Relaxed surfaces of LiNdSb2 (P4/nmm)

Miller indices refer to the conventional cell with roughly a = 4.3 Å, c = 10.9 Å. A slab's termination, or an adsorbate's site, needn't be the most stable one. Unless it was free, the lattice is the bulk crystal's, which may come from another functional.

A (102) slab (8 Li, 8 Nd and 16 Sb atoms), relaxed in r2SCAN:
32
Lattice="4.3092 0 0 0 14.0649 0 0 0 27.439" pbc="T T F"
Sb 1.077 2.223 7.662
Li 1.077 9.329 7.694
Nd 1.077 13.08 8.23
Sb 1.077 6.702 8.365
Sb 3.232 10.887 8.72
Sb 3.232 1.27 9.389
Nd 3.232 4.533 9.355
Li 3.232 8.096 9.413
Li 1.077 6.812 11.134
Nd 1.077 10.419 11.271
Sb 1.077 13.821 11.303
Sb 1.077 4.074 11.766
Sb 3.232 8.243 12.266
Nd 3.232 1.853 12.788
Sb 3.232 12.551 12.822
Li 3.232 5.493 12.867
Li 1.077 4.153 14.572
Sb 1.077 11.159 14.617
Nd 1.077 7.792 14.651
Sb 1.077 1.403 15.173
Sb 3.232 5.572 15.673
Sb 3.232 9.89 16.136
Nd 3.232 13.292 16.168
Li 3.232 2.834 16.305
Li 1.077 1.55 18.026
Nd 1.077 5.113 18.084
Sb 1.077 8.376 18.05
Sb 1.077 12.824 18.72
Sb 3.232 2.944 19.074
Nd 3.232 10.63 19.209
Li 3.232 0.317 19.745
Sb 3.232 7.423 19.777

A (112) slab (8 Li, 8 Nd and 16 Sb atoms), relaxed in r2SCAN:
32
Lattice="6.0942 0 0 0 12.676 0 0 0 24.4785" pbc="T T F"
Sb 0 12.14 7.74
Li 1.38 9.808 8.213
Li 4.715 9.808 8.213
Sb 1.46 3.385 8.254
Sb 4.635 3.385 8.254
Nd 3.047 0.393 8.377
Nd 3.047 6.251 8.477
Sb 0 7.372 8.511
Sb 3.047 10.551 10.329
Sb 1.556 2.02 10.834
Sb 4.538 2.02 10.834
Li 1.494 8.276 10.808
Li 4.6 8.276 10.808
Nd 0 4.964 10.869
Nd 0 11.67 10.941
Sb 3.047 6.015 11.496
Sb 0 9.082 12.982
Nd 3.047 3.427 13.538
Sb 1.491 0.401 13.644
Sb 4.603 0.401 13.644
Nd 3.047 10.134 13.61
Li 1.553 6.822 13.671
Li 4.542 6.822 13.671
Sb 0 4.547 14.15
Sb 3.047 7.725 15.967
Nd 0 8.846 16.002
Nd 0 2.029 16.102
Sb 1.587 11.712 16.225
Sb 4.507 11.712 16.225
Li 1.668 5.29 16.266
Li 4.427 5.29 16.266
Sb 3.047 2.957 16.738

A (111) slab (8 Li, 8 Nd and 16 Sb atoms), relaxed in r2SCAN:
32
Lattice="6.0942 0 0 3.0471 11.525 0 0 0 27.2747" pbc="T T F"
Li 4.574 10.591 7.844
Sb 6.036 8.428 8.608
Nd 2.997 7.356 8.8
Sb 1.446 4.484 9.24
Sb 4.615 4.503 9.237
Sb 6.134 0.525 9.567
Nd 3.078 1.625 10.101
Li 7.587 9.919 10.561
Li 4.583 9.887 10.672
Nd 6.061 6.643 11.397
Sb 3.017 7.793 11.787
Sb 1.557 3.788 12.076
Sb 4.53 3.788 12.081
Sb 6.12 11.228 12.614
Nd 6.122 0.866 12.863
Li 4.601 9.107 13.636
Li 7.587 9.11 13.639
Nd 3.019 5.825 14.412
Sb 6.069 6.988 14.661
Sb 1.49 2.903 15.199
Sb 4.611 2.903 15.194
Sb 3.077 10.424 15.487
Nd 3.08 0.048 15.878
Li 7.605 8.329 16.603
Li 4.602 8.297 16.714
Nd 6.063 5.067 17.174
Sb 3.007 6.166 17.707
Sb 1.601 2.207 18.035
Sb 4.526 2.189 18.038
Nd 3.097 10.861 18.474
Sb 6.153 9.788 18.667
Li 7.614 7.625 19.431

A (103) slab (8 Li, 8 Nd and 16 Sb atoms), relaxed in r2SCAN:
32
Lattice="4.3092 0 0 0 17.049 0 0 0 25.3528" pbc="T T F"
Li 1.077 11.168 7.617
Sb 3.232 2.881 7.818
Sb 1.077 8.392 7.809
Nd 3.232 6.18 8.509
Sb 1.077 1.214 8.732
Sb 3.232 12.581 8.906
Nd 1.077 14.875 8.866
Li 3.232 9.628 9.059
Li 1.077 8.072 10.58
Sb 1.077 5.237 10.658
Sb 3.232 16.619 10.677
Nd 3.232 2.824 11.095
Nd 1.077 11.614 11.323
Sb 3.232 9.281 11.927
Li 3.232 6.45 11.994
Sb 1.077 15.065 11.982
Sb 1.077 1.944 13.426
Li 1.077 4.775 13.359
Sb 3.232 13.209 13.371
Nd 3.232 16.66 14.029
Nd 1.077 8.401 14.258
Sb 3.232 5.988 14.695
Sb 1.077 11.655 14.676
Li 3.232 3.153 14.773
Li 1.077 1.597 16.293
Sb 1.077 15.693 16.447
Nd 3.232 13.399 16.486
Sb 3.232 10.011 16.621
Nd 1.077 5.045 16.844
Sb 3.232 2.833 17.544
Sb 1.077 8.344 17.535
Li 3.232 0.057 17.736
